Relaxed structures: GaP0.375Sb0.625/AlP on GaAs0.98P0.02(110)

Each layer is strained to the substrate's lattice, and an alloy is one quasirandom cell.

Bulk GaP0.375Sb0.625, strained in its (110) plane (GaP0.375Sb0.625), relaxed in r2SCAN+rVV10:
{"group": "Pm", "cell": {"a": 8.476, "b": 7.986, "c": 11.294, "beta": 90.0}, "sites": [["Ga", "1a", 0.1236, 0, 0.7309], ["Ga", "1a", 0.1486, 0, 0.2326], ["Ga", "1a", 0.6051, 0, 0.2394], ["Ga", "1a", 0.622, 0, 0.7476], ["Ga", "1b", 0.1244, 0.5, 0.2466], ["Ga", "1b", 0.1462, 0.5, 0.7419], ["Ga", "1b", 0.6082, 0.5, 0.758], ["Ga", "1b", 0.6255, 0.5, 0.2557], ["Ga", "2c", 0.3775, 0.2488, 0.522], ["Ga", "2c", 0.3931, 0.2321, 0.9929], ["Ga", "2c", 0.8533, 0.2484, 0.9803], ["Ga", "2c", 0.8742, 0.2281, 0.5081], ["P", "1a", 0.3769, 0, 0.6355], ["P", "1a", 0.3831, 0, 0.1175], ["P", "1a", 0.8704, 0, 0.6356], ["P", "1b", 0.3814, 0.5, 0.6342], ["P", "2c", 0.618, 0.2451, 0.868], ["Sb", "1a", 0.8709, 0, 0.1224], ["Sb", "1b", 0.3814, 0.5, 0.1212], ["Sb", "1b", 0.8681, 0.5, 0.1201], ["Sb", "1b", 0.8734, 0.5, 0.6331], ["Sb", "2c", 0.128, 0.2447, 0.8744], ["Sb", "2c", 0.1315, 0.2432, 0.3827], ["Sb", "2c", 0.6198, 0.2422, 0.3854]]}

Bulk AlP, strained in its (110) plane (AlP), relaxed in r2SCAN+rVV10:
{"group": "Imm2", "cell": {"a": 3.795, "b": 3.993, "c": 5.647}, "sites": [["Al", "2b", 0, 0.5, 0.2531], ["P", "2a", 0, 0, 0.4969]]}

A superlattice of the two layers (32 Al, 32 Ga, 44 P and 20 Sb atoms), relaxed in r2SCAN:
128
Lattice="7.9861 0 0 0 11.294 0 0 0 32.1327" pbc="T T T"
Ga 0.153 5.608 0.949
Ga 3.84 5.608 0.949
Ga 0.005 0.295 1.141
Ga 3.988 0.295 1.141
P 1.997 4.139 1.073
Sb 5.99 4.159 1.121
Sb 1.997 9.961 1.135
Sb 5.99 9.972 1.075
Sb 0.071 6.983 3.148
Sb 3.922 6.983 3.148
Ga 5.99 8.456 3.149
P 0.039 1.532 3.184
P 3.954 1.532 3.184
Ga 1.997 2.909 3.201
Ga 5.99 2.781 3.355
Ga 1.997 8.653 3.373
Ga 0.137 0.124 5.102
Ga 3.856 0.124 5.102
Ga 0.009 5.46 5.23
Ga 3.984 5.46 5.23
Sb 5.99 9.959 5.228
P 1.997 4.175 5.264
P 5.99 4.188 5.261
P 1.997 10.018 5.25
Ga 1.997 8.724 7.236
Ga 5.99 2.971 7.252
Sb 0.054 7.026 7.33
Sb 3.938 7.026 7.33
Sb 0.039 1.463 7.358
Sb 3.954 1.463 7.358
Ga 1.996 3.082 7.403
Ga 5.989 8.563 7.419
P 1.996 4.171 9.547
Ga 0.176 5.611 9.516
Ga 3.817 5.611 9.516
Sb 5.989 4.202 9.567
Sb 1.996 9.958 9.597
Sb 5.989 9.98 9.602
Ga 0.011 0.272 9.693
Ga 3.982 0.272 9.693
P 0.04 1.551 11.678
P 3.953 1.551 11.678
Ga 1.996 2.912 11.654
Sb 0.069 6.984 11.687
Sb 3.924 6.984 11.687
Ga 5.989 8.444 11.666
Ga 5.989 2.792 11.821
Ga 1.997 8.645 11.866
Ga 0.132 0.15 13.577
Ga 3.861 0.15 13.577
P 1.996 4.165 13.746
P 1.996 10.033 13.748
Sb 5.989 9.981 13.724
P 5.99 4.165 13.784
Ga 0.002 5.455 13.757
Ga 3.991 5.455 13.757
Sb 0.021 1.428 15.844
Sb 3.972 1.429 15.844
Ga 5.99 3.01 15.845
Sb 0.03 7.038 15.837
Sb 3.962 7.038 15.837
Ga 1.996 8.724 15.764
Ga 1.996 3.053 15.863
Ga 5.989 8.613 15.947
P 1.996 4.238 17.93
P 5.99 4.24 17.892
P 1.997 9.85 17.88
Al 0.008 5.558 18.015
Al 3.985 5.558 18.015
P 5.99 9.86 17.956
Al 0.006 11.178 17.986
Al 3.987 11.178 17.986
P 3.995 1.384 19.824
P 7.984 1.384 19.824
Al 1.996 2.74 19.786
Al 5.99 2.752 19.766
Al 1.996 8.39 19.776
Al 5.99 8.395 19.826
P 3.995 7.041 19.854
P 7.984 7.041 19.854
P 1.997 4.196 21.694
P 5.99 4.198 21.679
Al 0.001 5.575 21.725
Al 3.992 5.575 21.725
P 1.997 9.853 21.676
P 5.99 9.857 21.712
Al 0 11.232 21.72
Al 3.993 11.232 21.72
P 0.001 1.383 23.617
P 3.992 1.383 23.617
Al 1.997 2.76 23.605
Al 5.99 2.757 23.587
P 0.001 7.026 23.614
P 3.992 7.026 23.614
Al 1.997 8.407 23.585
Al 5.99 8.405 23.605
P 1.997 4.197 25.514
P 5.99 4.2 25.486
Al 0.001 5.579 25.506
Al 3.992 5.579 25.506
P 1.997 9.856 25.484
P 5.99 9.858 25.495
Al 0.001 11.233 25.516
Al 3.992 11.233 25.516
P 3.995 1.371 27.431
P 7.984 1.371 27.431
Al 1.997 2.747 27.42
Al 5.99 2.754 27.386
P 3.995 7.035 27.393
P 7.984 7.035 27.393
Al 1.997 8.406 27.377
Al 5.99 8.414 27.385
P 1.997 4.218 29.304
P 5.99 4.221 29.26
Al 0.006 5.574 29.276
Al 3.988 5.574 29.276
P 1.997 9.846 29.277
P 5.99 9.841 29.294
Al 0.009 11.214 29.34
Al 3.985 11.214 29.34
Al 5.99 2.7 31.083
Al 5.99 8.332 31.135
Al 1.997 8.364 31.127
P 0.023 1.436 31.19
P 3.97 1.436 31.19
Al 1.997 2.802 31.221
P 0.024 7.005 31.169
P 3.969 7.005 31.169
